Relaxed point defects in Mo8Ga41 (R-3)

Each is one defect in a periodic cell, named by the atoms that it adds and removes. Nearby atoms may have rearranged, and its site needn't be the most stable one. Unless it was free, the lattice is the bulk crystal's, which may come from another functional.

One Mo vacancy (Ga41Mo7), relaxed in r2SCAN:
48
Lattice="7.0089 4.0466 4.9788 -7.0089 4.0466 4.9788 0 -8.0932 4.9788" pbc="T T T"
Ga -0.869 -1.358 2.68
Ga 1.611 -0.074 2.68
Ga -0.742 1.432 2.68
Ga 1.251 -2.104 4.296
Ga -2.447 -0.032 4.296
Ga 1.196 2.135 4.296
Ga 0.164 -5.319 4.935
Ga -4.689 2.517 4.935
Ga 4.525 2.802 4.935
Ga -0.916 -1.91 5.687
Ga 2.112 0.162 5.687
Ga -1.197 1.748 5.687
Ga 2.594 -3.897 5.826
Ga -4.672 -0.298 5.826
Ga 2.078 4.195 5.826
Mo -1.914 -4.456 6.395
Mo 4.816 0.57 6.395
Mo -2.902 3.886 6.395
Ga -3.063 -2.233 7.254
Ga 3.465 -1.536 7.254
Ga 0 0 7.333
Ga -0.402 3.769 7.254
Ga 3.403 -6.069 7.451
Ga 0.377 -3.979 7.466
Ga -6.957 0.087 7.451
Ga -3.634 1.663 7.466
Ga 3.258 2.316 7.466
Ga 3.554 5.982 7.451
Mo 2.809 -3.811 8.365
Mo -4.705 -0.527 8.365
Mo 1.896 4.338 8.365
Ga -2.148 -4.247 8.936
Ga 4.752 0.264 8.936
Ga -2.604 3.984 8.936
Ga 1.255 -1.84 9.009
Ga -2.221 -0.167 9.009
Ga 0.966 2.006 9.009
Ga -4.559 -2.781 9.843
Ga 4.688 -2.558 9.843
Ga -0.129 5.338 9.843
Mo 0 0 10.317
Ga -1.35 -2.224 10.657
Ga 2.601 -0.057 10.657
Ga -1.251 2.281 10.657
Ga 0.746 -1.582 12.332
Ga -1.743 0.145 12.332
Ga 0.997 1.437 12.332
Ga 0 0 14.842

One Ga vacancy (Ga40Mo8), relaxed in r2SCAN:
48
Lattice="7.0089 4.0466 4.9788 -7.0089 4.0466 4.9788 0 -8.0932 4.9788" pbc="T T T"
Ga -0.016 0.009 0.09
Ga 1.53 -0.016 2.431
Ga -0.883 -1.271 2.457
Ga 3.47 1.973 2.528
Ga -0.014 -3.995 2.558
Ga -2.453 0.056 4.148
Ga 1.184 2.177 4.142
Ga 1.3 -2.218 4.26
Mo 0.048 -0.048 4.811
Ga -4.419 2.392 4.984
Ga 4.484 2.79 5.019
Ga 0.123 -5.331 5.116
Ga -0.99 -2.064 5.835
Ga 2.336 0.192 5.817
Ga -1.232 1.898 5.784
Ga 2.509 -3.973 5.948
Ga 2.058 4.193 5.929
Ga -4.701 -0.243 5.951
Mo -2.002 -4.284 6.415
Mo 4.79 0.539 6.446
Mo -2.827 3.843 6.424
Ga -3.233 -2.291 7.413
Ga 3.595 -1.623 7.43
Ga -0.335 3.915 7.353
Ga 3.614 5.991 7.373
Ga 0.305 -4.003 7.536
Ga 0.046 -0.004 7.503
Ga 3.233 2.291 7.541
Ga -3.6 1.682 7.608
Mo 2.819 -3.865 8.458
Mo -4.769 -0.527 8.466
Mo 1.98 4.368 8.487
Ga -2.046 -4.321 8.937
Ga 4.681 0.295 8.971
Ga -2.562 3.921 8.965
Ga 1.258 -1.929 9.145
Ga -2.303 -0.193 9.113
Ga 0.991 2.058 9.106
Ga -4.559 -2.798 9.943
Ga -0.151 5.194 9.879
Ga 4.722 -2.554 9.964
Mo -0.029 -0.004 10.282
Ga -1.261 -2.267 10.694
Ga 2.534 -0.061 10.71
Ga -1.257 2.265 10.7
Ga -1.827 0.103 12.251
Ga 0.937 1.452 12.364
Ga 0.691 -1.361 12.687

One interstitial H atom (Ga41HMo8), relaxed in r2SCAN with the lattice free:
50
Lattice="6.9997 4.0239 4.9536 -7.0531 4.0425 5.0131 -0.0106 -8.0912 5.0034" pbc="T T T"
Ga -0.737 1.465 2.418
Ga -1.036 -1.368 2.466
Ga -3.488 2.008 2.542
Ga 1.743 -0.164 2.554
Ga 1.296 2.201 4.194
Ga 1.235 -2.256 4.26
Ga -2.635 -0.064 4.273
Mo -0.013 0.009 4.544
Ga 4.489 2.697 4.943
Ga 0.151 -5.303 5.034
Ga -4.777 2.542 5.007
Ga 6.975 4.016 4.97
Ga -1.359 1.805 5.822
Ga 2.626 -3.899 5.94
Ga -0.986 -2.025 5.887
Ga -4.713 -0.304 5.938
Ga 2.187 0.204 5.94
Ga 2.132 4.196 5.919
Mo 4.78 0.498 6.378
Mo -2.879 3.825 6.444
Mo -1.931 -4.424 6.457
Ga -3.159 -2.227 7.362
Ga 3.454 -1.607 7.362
Ga -0.441 3.864 7.372
Ga -0.012 -0.093 7.481
Ga -3.607 1.579 7.534
Ga 0.347 -3.815 7.559
Ga 3.114 2.154 7.595
Mo 1.862 4.356 8.428
Mo 2.81 -3.907 8.498
Mo -4.827 -0.523 8.514
Ga -2.168 -4.185 8.99
Ga 1.281 -1.792 8.993
Ga 4.668 0.253 8.952
Ga 0.876 1.994 9.044
Ga -2.669 3.928 8.977
Ga -2.276 -0.237 9.069
H 2.86 1.091 9.109
Ga -4.603 -2.83 9.878
Ga 4.532 -2.472 9.885
Ga -0.175 5.237 9.896
Mo -0.075 -0.014 10.447
Ga 2.559 -0.001 10.613
Ga -1.402 -2.239 10.693
Ga -1.401 2.171 10.745
Ga 0.704 -1.625 12.337
Ga 0.977 1.436 12.34
Ga -3.603 -2.024 12.374
Ga -0.045 4.058 12.423
Ga -1.654 0.088 12.648

One interstitial He atom (Ga82HeMo16), relaxed in r2SCAN with the lattice free:
99
Lattice="-0.0073 8.0559 9.92 6.9692 4.106 -9.9886 -0.0574 0.2019 -29.9242" pbc="T T T"
Mo 6.865 4.267 -35.347
Ga 5.634 6.098 -33.959
Ga 6.524 8.204 -32.511
Ga 4.732 4.104 -30.875
Ga 6.762 9.568 -29.945
Ga 5.549 6.465 -29.274
Ga 2.53 4.392 -28.993
Mo 4.658 8.838 -28.448
Ga 3.348 6.639 -27.638
Ga 3.388 2.192 -27.461
Ga 5.196 4.411 -27.464
Ga 5.759 10.723 -27.091
Mo 2.734 4.365 -26.395
Ga 4.674 8.263 -25.945
Ga 1.215 2.364 -25.679
Ga 4.644 5.622 -24.977
Ga 4.336 2.851 -24.911
Ga 2.55 8.039 -24.181
Ga 2.019 4.413 -23.972
Ga 6.083 10.23 -23.989
Mo 5.037 7.873 -23.468
Ga 6.237 5.651 -22.53
Ga 3.866 10.008 -22.463
Ga 3.056 2.388 -22.367
Ga 3.473 6.177 -22.427
Ga 0.669 6.804 -22.408
Mo 1.852 4.525 -21.436
Ga 0.829 2.182 -20.879
Ga 4.875 7.993 -20.936
Ga 4.353 4.226 -20.679
Mo 6.946 4.178 -20.427
Ga 2.432 9.551 -20.076
Ga 2.226 6.761 -19.938
Ga 5.611 10.085 -19.271
Ga 2.29 3.974 -18.989
Ga 5.651 5.974 -19.006
Mo 4.098 8.08 -18.545
Ga 0.975 1.609 -17.597
Ga 6.531 8.078 -17.59
Ga -0.02 4.183 -17.509
Ga 6.946 4.168 -17.479
Ga 1.579 8.022 -17.53
Ga 3.491 5.792 -17.355
Mo 2.212 3.621 -16.455
Ga 4.311 8.057 -15.981
Ga 4.775 3.995 -15.922
Ga 1.314 5.999 -15.686
Ga -0.029 0.101 -14.962
Ga 0.136 2.876 -14.956
Ga 6.769 9.487 -15.037
Ga 5.59 6.365 -14.307
Ga 2.129 8.369 -14.07
Ga 2.593 4.307 -14.011
Mo 4.692 8.743 -13.538
Ga 3.413 6.572 -12.638
Ga 5.326 4.342 -12.463
Ga -0.042 8.196 -12.514
Ga 6.925 8.181 -12.484
Ga 0.373 4.286 -12.402
Ga 5.93 10.755 -12.396
Mo 2.806 4.284 -11.447
Ga 1.253 6.39 -10.987
Ga 4.614 8.39 -11.004
Ga 1.293 2.279 -10.722
Ga 4.679 5.603 -10.055
Ga 4.472 2.813 -9.917
Mo -0.042 8.186 -9.566
Ga 2.552 8.138 -9.314
Ga 2.029 4.371 -9.057
Ga 6.076 10.182 -9.114
Mo 5.053 7.838 -8.557
Ga 6.236 5.56 -7.585
Ga 3.431 6.186 -7.566
Ga 3.848 9.976 -7.626
Ga 3.038 2.356 -7.53
Ga 0.667 6.713 -7.463
Mo 1.868 4.49 -6.524
Ga 0.821 2.133 -6.004
Ga 4.885 7.951 -6.021
Ga 4.354 4.325 -5.811
Ga 2.568 9.513 -5.082
He 3.485 2.053 -4.994
Ga 2.261 6.742 -5.016
Ga 5.689 10 -4.314
Ga 2.23 4.101 -4.048
Mo 4.171 7.999 -3.598
Ga 1.145 1.641 -2.902
Ga 1.709 7.953 -2.528
Ga 3.517 10.172 -2.532
Ga 3.557 5.725 -2.354
Mo 2.246 3.525 -1.545
Ga 4.375 7.972 -1
Ga 1.355 5.899 -0.719
Ga 0 0 0
Ga 0.142 2.796 -0.048
Ga 2.173 8.26 0.883
Ga 0.38 4.16 2.518
Ga 1.271 6.266 3.966
Mo 0.039 8.097 5.354

One interstitial Ni atom (Ga82Mo16Ni), relaxed in r2SCAN with the lattice free:
99
Lattice="0.0466 -8.0453 -9.9851 -7.0086 4.0715 -9.9918 0.0938 0.0712 -30.0123" pbc="T T T"
Mo -6.833 -3.872 -45.592
Ga -4.606 -3.723 -44.201
Ni -5.984 -1.936 -43.298
Ga -3.32 -5.555 -42.624
Ga -5.968 -1.963 -40.846
Ga -2.44 -6.329 -40.003
Ga -4.336 -3.862 -39.189
Ga -4.615 -0.221 -39.066
Mo -1.841 -4.217 -38.543
Ga -0.494 -6.495 -37.726
Ga -3.066 -2.1 -37.591
Ga -6.904 0.052 -37.571
Ga -3.263 -5.999 -37.403
Ga -6.06 -2.648 -37.214
Mo -4.646 -0.336 -36.49
Ga -1.97 -4.101 -35.975
Ga -5.686 1.924 -35.773
Ga -4.335 -2.599 -35.096
Ga -6.787 -0.972 -34.995
Ga -6.908 -3.887 -34.901
Ga -1.296 -2.103 -34.257
Ga -1.231 -6.145 -34.155
Ga -4.336 0.194 -34.025
Mo -2.831 -4.103 -33.553
Ga -0.355 -4.146 -32.629
Ga -5.31 -4.048 -32.559
Ga -3.454 -1.924 -32.462
Ga -1.537 0.184 -32.421
Ga -6.573 0.304 -32.422
Mo -4.124 0.298 -31.482
Ga -2.546 -4.087 -30.997
Ga -5.69 2.326 -30.896
Ga -5.662 -1.716 -30.726
Ga -0.062 -2.776 -30.109
Ga -2.342 -1.15 -29.993
Mo -6.936 4.103 -29.429
Ga -1.205 -5.77 -29.305
Ga -4.726 -3.712 -29.069
Ga -4.768 0.187 -29.014
Mo -2.15 -3.43 -28.559
Ga -6.1 2.436 -27.667
Ga -3.402 -5.525 -27.638
Ga -6.92 -3.844 -27.495
Ga -0.958 -1.353 -27.471
Ga -3.807 -1.751 -27.407
Mo -5.004 0.42 -26.471
Ga -2.195 -3.638 -25.987
Ga -5.976 -1.949 -25.883
Ga -2.49 0.029 -25.649
Ga -2.389 -6.39 -25.023
Ga -4.627 2.562 -24.95
Ga -4.353 -3.871 -24.245
Ga -0.832 -1.842 -24.026
Ga -4.554 -0.275 -24.021
Mo -1.847 -4.308 -23.538
Ga -0.635 -6.534 -22.596
Ga -3.036 -2.088 -22.636
Ga -6.896 0.048 -22.592
Ga -3.439 -5.948 -22.427
Ga -6.031 -2.657 -22.374
Ga -0.037 0.031 -22.412
Ga -3.398 1.635 -22.423
Mo -4.74 -0.46 -21.44
Ga -2.022 -4.091 -20.992
Ga -2.156 -0.109 -20.911
Ga -5.631 1.901 -20.772
Ga -4.377 -2.67 -20.063
Ga -6.837 -1.067 -19.94
Ga -1.293 -2.137 -19.248
Ga -1.22 -6.181 -19.114
Ga -4.392 0.14 -19.02
Mo -2.763 -4.15 -18.54
Ga -0.296 -4.241 -17.567
Ga -1.694 0.228 -17.538
Ga -5.168 -4.062 -17.45
Ga -3.427 -1.946 -17.441
Ga -6.633 0.263 -17.36
Mo -4.106 0.296 -16.506
Ga -2.495 -4.087 -15.987
Ga -5.671 2.315 -15.963
Ga -5.727 -1.672 -15.757
Ga -0.087 -2.686 -15.081
Ga -2.346 -1.15 -14.955
Ga -1.21 -5.83 -14.272
Ga -4.869 0.098 -14.077
Mo -2.165 -3.518 -13.526
Ga -6.16 2.354 -12.814
Ga -3.798 -1.797 -12.458
Ga -0.979 -1.466 -12.371
Mo -5.078 0.343 -11.518
Ga -2.24 -3.748 -10.984
Ga -2.589 0.078 -10.771
Mo -0.002 0.007 -10.437
Ga 0.027 -8.013 -10.046
Ga -4.794 2.625 -9.99
Ga -0.896 -1.982 -9.088
Ga -3.526 1.649 -7.491
Ga -2.209 -0.12 -5.909
Mo 0.006 -0.014 -4.589

One interstitial Fe atom (FeGa82Mo16, net moment 1.1 μB), relaxed in r2SCAN with the lattice free:
99
Lattice="0.0476 -8.048 -10.0156 -7.004 4.0598 -10.0111 0.1023 0.0483 -30.0853" pbc="T T T"
Mo -6.868 -3.926 -45.739
Ga -4.668 -3.77 -44.241
Ga -3.391 -5.541 -42.678
Ga -6.81 -3.903 -42.733
Ga -5.981 -2.076 -41.072
Ga -2.22 -6.435 -40.163
Ga -4.328 -3.953 -39.429
Ga -4.602 -0.259 -39.131
Mo -1.818 -4.305 -38.644
Ga -2.985 -2.116 -37.691
Ga -5.846 -2.51 -37.619
Ga -0.699 -6.336 -37.487
Mo -4.665 -0.434 -36.546
Ga -2.066 -4.083 -36.098
Ga -5.652 1.875 -35.839
Ga -4.501 -2.749 -35.108
Ga -6.749 -1.088 -34.994
Ga -1.184 -2.169 -34.384
Ga -1.141 -6.218 -34.257
Ga -4.281 0.172 -34.099
Mo -2.687 -4.193 -33.625
Ga -0.246 -4.228 -32.675
Ga -5.243 -4.077 -32.632
Ga -3.37 -1.968 -32.644
Ga -1.484 0.143 -32.508
Ga -6.487 0.288 -32.469
Mo -3.993 0.22 -31.551
Ga -2.478 -4.088 -31.079
Ga -5.63 2.258 -30.927
Ga -5.531 -1.769 -30.843
Mo -6.909 -3.949 -30.502
Ga -0.036 -2.955 -30.104
Ga -2.463 -1.285 -30.015
Ga -1.171 -5.848 -29.323
Ga -4.708 -3.825 -29.173
Ga -4.813 0.21 -29.113
Mo -2.182 -3.563 -28.613
Ga -0.778 -1.235 -27.887
Ga -3.386 -5.616 -27.603
Ga -3.509 2.082 -27.639
Ga 0.081 -3.938 -27.542
Ga -3.735 -1.782 -27.497
Ga -6.288 2.526 -27.425
Mo -4.985 0.32 -26.542
Ga -2.189 -3.642 -26.028
Ga -5.998 -1.986 -25.969
Ga -2.479 -0.046 -25.871
Ga -2.165 -6.568 -25.071
Ga -4.468 2.486 -25.071
Ga -6.945 4.039 -25.013
Mo -6.907 -3.972 -24.636
Ga -4.316 -4.016 -24.304
Ga -0.877 -1.899 -24.237
Ga -4.638 -0.216 -24.079
Mo -1.836 -4.351 -23.586
Ga -5.92 -2.523 -22.656
Ga -3.11 -2.137 -22.68
Ga -3.49 1.659 -22.458
Ga -0.74 -6.327 -22.289
Fe -0.877 -1.905 -21.791
Mo -4.753 -0.436 -21.518
Ga -2.037 -4.021 -21.009
Ga -2.187 -0.1 -20.853
Ga -5.716 1.862 -20.79
Ga -4.55 -2.781 -20.104
Ga -6.829 -1.246 -19.971
Mo 0.042 0.007 -19.392
Ga -1.195 -2.255 -19.326
Ga -1.253 -6.258 -19.13
Ga -4.374 0.131 -19.063
Mo -2.803 -4.24 -18.553
Ga -0.287 -4.224 -17.703
Ga -3.428 -1.974 -17.622
Ga -5.211 -4.146 -17.54
Ga -6.612 0.287 -17.497
Ga -1.631 0.123 -17.431
Mo -4.158 0.202 -16.501
Ga -2.523 -4.081 -16.037
Ga -5.688 2.238 -15.94
Ga -5.621 -1.803 -15.82
Ga -0.079 -2.914 -15.098
Ga -2.534 -1.298 -14.977
Ga -1.27 -5.863 -14.27
Ga -4.861 0.137 -14.041
Mo -2.191 -3.528 -13.6
Ga -0.904 -1.277 -12.688
Ga -3.479 2.026 -12.553
Ga -0.012 -4.002 -12.466
Ga -6.278 2.553 -12.484
Ga -3.89 -1.872 -12.393
Mo -5.074 0.363 -11.501
Ga -2.355 -3.643 -11.006
Ga -2.568 -0.091 -10.78
Ga -4.585 2.481 -10.005
Ga -0.951 -1.986 -9.154
Ga -0.033 -0.097 -7.538
Ga -3.506 1.582 -7.414
Ga -2.19 -0.22 -5.954
Ga -0.012 -0.037 -0.111

One interstitial C atom (CGa82Mo16), relaxed in r2SCAN with the lattice free:
99
Lattice="0 -8.0457 -10.1913 -6.9678 4.0229 -10.1912 0 0.0001 -30.5737" pbc="T T T"
Ga -4.922 -3.951 -45.074
Ga -3.559 -5.703 -43.414
Ga -5.929 -1.923 -41.331
Ga -2.272 -6.586 -40.828
Ga -4.395 -3.943 -39.922
Ga -4.573 -0.252 -39.72
Mo -1.934 -4.296 -39.316
Ga -0.746 -6.506 -38.486
Ga -3.042 -2.112 -38.361
Ga -6.954 -0.08 -38.309
Ga -6.009 -2.705 -38.027
Mo -4.708 -0.519 -37.131
Ga -2.115 -4.095 -36.735
Ga -5.64 1.822 -36.621
Mo -6.956 4.007 -36.543
Ga -4.521 -2.814 -35.68
Ga -6.823 -0.759 -35.648
Ga -1.081 -6.343 -34.883
Ga -1.184 -2.268 -34.886
Ga -4.384 0.036 -34.639
C -6.956 4.007 -34.351
Mo -2.633 -4.31 -34.219
Ga -5.211 -4.15 -33.378
Ga -0.246 -4.287 -33.223
Ga -3.38 -2.051 -33.178
Ga -1.661 0.104 -32.989
Ga -6.622 0.225 -32.989
Ga -6.956 4.007 -32.512
Mo -4.186 0.142 -32.047
Ga -2.477 -4.165 -31.617
Ga -5.688 -1.887 -31.47
Ga -5.637 2.06 -31.139
Ga -0.123 -2.731 -30.637
Ga -2.836 -1.501 -30.541
Mo -6.956 4.007 -30.043
Ga -1.352 -5.892 -29.731
Ga -5.001 -3.923 -29.658
Ga -4.868 0.05 -29.528
Mo -2.276 -3.584 -29.125
Ga -0.956 -1.45 -28.295
Ga -3.613 -5.635 -28.17
Ga -3.529 2.027 -28.118
Ga -3.944 -1.934 -27.928
Ga -6.275 2.521 -27.836
Mo -5.033 0.301 -26.94
Ga -2.359 -3.84 -26.544
Ga -2.539 -0.063 -26.429
Ga -6.057 -2.042 -26.279
Ga -2.266 -6.565 -25.489
Ga -4.183 2.253 -25.457
Ga -6.956 4.007 -25.466
Ga -4.408 -3.948 -24.695
Ga -0.93 -1.821 -24.691
Ga -4.714 -0.258 -24.447
Mo -1.914 -4.182 -24.028
Ga -0.764 -6.494 -23.186
Ga -3.497 -5.958 -22.987
Ga -3.128 -2.126 -23.032
Ga -6.016 -2.65 -22.797
Ga -3.431 1.586 -22.798
Mo -4.721 -0.482 -21.855
Ga -2.119 -4.119 -21.426
Ga -5.727 1.833 -21.279
Mo -6.956 4.007 -21.286
Ga -2.334 -0.184 -20.948
Ga -4.537 -2.798 -20.446
Ga -6.818 -0.83 -20.349
Ga -1.066 -6.426 -19.466
Ga -1.186 -2.281 -19.54
Ga -4.459 0.155 -19.337
Mo -2.722 -4.236 -18.934
Ga -5.23 -4.16 -18.104
Ga -0.277 -4.368 -17.978
Ga -3.417 -1.993 -17.927
Ga -6.639 0.347 -17.737
Ga -1.616 0.138 -17.644
Ga -6.956 4.007 -17.601
Mo -4.16 0.172 -16.749
Ga -2.458 -4.18 -16.352
Ga -5.721 -1.806 -16.238
Ga -5.676 2.23 -16.088
Ga -0.145 -2.737 -15.297
Ga -2.894 -1.54 -15.266
Mo -6.956 4.007 -14.639
Ga -1.341 -5.9 -14.504
Ga -4.803 0.175 -14.256
Mo -2.385 -3.623 -13.836
Ga -0.958 -1.471 -12.995
Ga -0.055 -4.106 -12.796
Ga -3.848 -1.858 -12.606
Ga -6.223 2.499 -12.606
Mo -4.993 0.293 -11.664
Ga -2.337 -3.832 -11.235
Ga -2.485 0.007 -11.088
Ga -4.246 2.283 -10.158
Ga -6.956 4.007 -10.226
Ga -0.865 -1.767 -9.275
Ga -3.317 1.54 -7.546
Ga -2.167 -0.235 -5.897

One interstitial N atom (Ga82Mo16N), relaxed in r2SCAN with the lattice free:
99
Lattice="-7.0241 4.0598 -9.9943 7.009 4.0597 -9.9837 -0.0224 0.0292 -29.9549" pbc="T T T"
Ga -0.953 6.118 -44.033
Ga -3.173 5.899 -42.539
Ga 1.268 6.321 -40.901
Ga -4.575 5.365 -39.985
Ga -1.297 5.907 -39.205
Ga 2.073 4.286 -38.973
Mo -2.851 3.92 -38.481
Ga -5.371 3.943 -37.5
Ga -0.394 3.91 -37.537
Ga 3.395 6.135 -37.479
Ga -3.546 6.103 -37.447
Ga 0.629 6.72 -37.344
Mo 1.898 4.407 -36.422
Ga -2.643 3.978 -35.924
Ga 4.4 4.049 -35.716
Mo 6.978 4.086 -35.426
Ga -0.106 5.227 -34.872
Ga 2.45 6.49 -34.827
Ga -1.333 2.276 -34.223
Ga 2.265 3.811 -33.98
Ga -4.836 4.255 -34.049
N 0.636 6.951 -33.887
Mo -2.277 4.609 -33.483
Ga 1.007 1.5 -32.588
Ga -3.552 2.468 -32.563
Ga -6.992 4.074 -32.494
Ga -0.861 6.674 -32.475
Ga -0.095 4.007 -32.345
Ga 3.488 5.697 -32.342
Mo 2.223 3.556 -31.446
Ga 4.774 3.873 -30.937
Ga -2.409 4.357 -30.927
Ga 1.251 5.874 -30.668
Ga -2.332 1.513 -30.003
Ga 0.105 2.724 -29.913
Mo 6.974 4.079 -29.601
Ga -4.478 4.035 -29.237
Ga 2.531 4.178 -29.012
Ga -0.958 6.1 -29.024
Mo -1.96 3.719 -28.483
Ga 5.152 4.197 -27.683
Ga -3.198 5.869 -27.588
Ga 0.347 4.279 -27.428
Ga -0.854 1.671 -27.284
Mo 2.772 4.264 -26.475
Ga -2.176 3.926 -25.945
Ga 1.251 6.299 -25.884
Ga 1.307 2.244 -25.703
Ga -4.396 5.453 -24.999
Ga 4.424 2.795 -24.939
Ga -1.26 5.887 -24.217
Ga -1.273 1.827 -24.013
Ga 2.068 4.232 -24.006
Mo -2.807 3.89 -23.493
Ga -0.334 3.889 -22.59
Ga -5.312 3.864 -22.457
Ga -3.504 6.085 -22.465
Ga 3.478 6.063 -22.542
Ga 3.146 2.27 -22.398
Ga 0.691 6.651 -22.353
Mo 1.945 4.404 -21.433
Ga -2.568 3.971 -20.951
Ga 0.926 2.036 -20.938
Ga 4.44 4.047 -20.724
Ga -0.131 5.24 -19.989
Ga 2.42 6.57 -19.96
Ga -0.011 8.073 -19.98
Ga -1.242 2.276 -19.225
Ga 2.269 3.815 -18.997
Ga -4.806 4.269 -19.013
Mo -2.245 4.574 -18.509
Ga 1.011 1.407 -17.534
Ga -3.471 2.453 -17.532
Ga -7.008 4.065 -17.484
Ga -0.946 6.709 -17.532
Ga -0.029 4.009 -17.392
Ga 3.479 5.7 -17.374
Mo 2.273 3.566 -16.471
Ga 4.816 3.861 -15.931
Ga -2.297 4.322 -15.944
Ga 1.302 5.88 -15.701
Ga -0.051 0.086 -15.23
Ga -2.335 1.492 -15.012
Ga 0.17 2.753 -14.9
Mo -7.019 4.068 -14.546
Ga -4.425 4.021 -14.26
Ga 2.589 4.185 -14.013
Mo -1.941 3.734 -13.49
Ga 5.265 4.215 -12.544
Ga 0.385 4.25 -12.435
Ga -0.802 1.687 -12.255
Mo 2.827 4.223 -11.45
Ga -2.169 3.912 -10.963
Ga 1.351 2.21 -10.724
Mo 0.001 0.016 -10.393
Ga 4.498 2.773 -9.926
Ga -1.303 1.806 -8.992
Ga 3.153 2.23 -7.399
Ga 0.899 2.014 -5.969

One interstitial Li atom (Ga82LiMo16), relaxed in r2SCAN with the lattice free:
99
Lattice="0.0325 -8.0948 -10.049 -6.9956 4.0338 -10.0154 0.0994 -0.026 -30.126" pbc="T T T"
Mo -6.839 -4.056 -45.815
Ga -4.59 -3.914 -44.545
Ga -3.323 -5.705 -42.825
Li -6.709 -3.697 -42.809
Ga -5.863 -2.018 -40.798
Ga -2.325 -6.515 -40.209
Ga -4.312 -3.925 -39.325
Ga -4.467 -0.38 -39.167
Mo -1.832 -4.392 -38.749
Ga -0.548 -6.689 -37.971
Ga -6.835 -0.008 -37.794
Ga -2.952 -2.159 -37.749
Ga -3.292 -6.112 -37.572
Ga -6.003 -2.709 -37.438
Mo -4.682 -0.526 -36.569
Ga -1.99 -4.16 -36.183
Ga -5.665 1.78 -35.93
Ga -4.396 -2.817 -35.206
Ga -6.754 -1.025 -35.077
Ga -1.157 -6.205 -34.561
Ga -1.245 -2.226 -34.43
Ga -4.272 0.091 -34.143
Mo -2.715 -4.269 -33.693
Ga -0.265 -4.357 -32.705
Ga -3.356 -2.037 -32.651
Ga -5.133 -4.15 -32.568
Ga -1.475 0.096 -32.536
Ga -6.547 0.275 -32.496
Mo -4.022 0.162 -31.602
Ga -2.452 -4.209 -31.134
Ga -5.666 -1.78 -30.918
Ga -5.411 2.214 -30.845
Mo -6.878 -4.046 -30.583
Ga -0.062 -2.74 -30.245
Ga -2.404 -1.318 -30.09
Mo -6.912 4.002 -29.505
Ga -1.176 -5.891 -29.36
Ga -4.68 -3.874 -29.281
Ga -4.742 0.088 -29.136
Mo -2.172 -3.592 -28.664
Ga -3.375 -5.738 -27.769
Ga -0.926 -1.455 -27.651
Ga -6.083 2.323 -27.739
Ga -3.746 -1.85 -27.526
Mo -4.975 0.269 -26.591
Ga -2.166 -3.801 -26.122
Ga -5.979 -2.055 -25.968
Ga -2.477 -0.092 -25.823
Ga -2.458 -6.515 -25.142
Ga -4.608 2.472 -25.054
Ga -6.944 3.998 -25.022
Mo -6.904 -4.072 -24.657
Ga -4.342 -4.06 -24.327
Ga -0.86 -1.916 -24.213
Ga -4.572 -0.337 -24.12
Mo -1.858 -4.468 -23.703
Ga -0.614 -6.675 -22.789
Ga -3.057 -2.176 -22.757
Ga -6.94 -0.009 -22.678
Ga -3.467 1.578 -22.565
Ga -3.361 -6.06 -22.451
Ga -6.043 -2.698 -22.496
Ga -0.779 -1.642 -21.629
Mo -4.747 -0.519 -21.544
Ga -1.924 -4.076 -21.086
Ga -5.729 1.797 -20.874
Ga -2.313 0.126 -20.669
Ga -6.952 -4.023 -20.154
Ga -4.383 -2.814 -20.238
Ga -6.812 -1.102 -20.019
Ga -1.228 -6.254 -19.28
Ga -1.298 -2.223 -19.155
Ga -4.436 0.081 -19.066
Mo -2.801 -4.258 -18.631
Ga -0.297 -4.33 -17.683
Ga -5.193 -4.176 -17.588
Ga -3.473 -2.017 -17.604
Ga -6.661 0.232 -17.463
Ga -1.527 0.091 -17.316
Mo -4.174 0.175 -16.525
Ga -2.481 -4.186 -16.093
Ga -5.718 2.227 -16.017
Ga -5.75 -1.776 -15.877
Ga -0.089 -2.81 -15.169
Ga -2.51 -1.325 -15.029
Ga -1.261 -5.903 -14.354
Ga -4.806 0.111 -14.059
Mo -2.223 -3.555 -13.622
Ga -6.159 2.329 -12.784
Ga -0.982 -1.389 -12.573
Ga -3.834 -1.847 -12.425
Mo -5.06 0.327 -11.528
Ga -2.259 -3.753 -11.063
Ga -2.539 -0.044 -10.739
Ga -4.688 2.493 -9.966
Ga -0.939 -1.975 -9.152
Ga -0.138 0 -7.563
Ga -3.445 1.553 -7.477
Ga -2.198 -0.179 -5.937
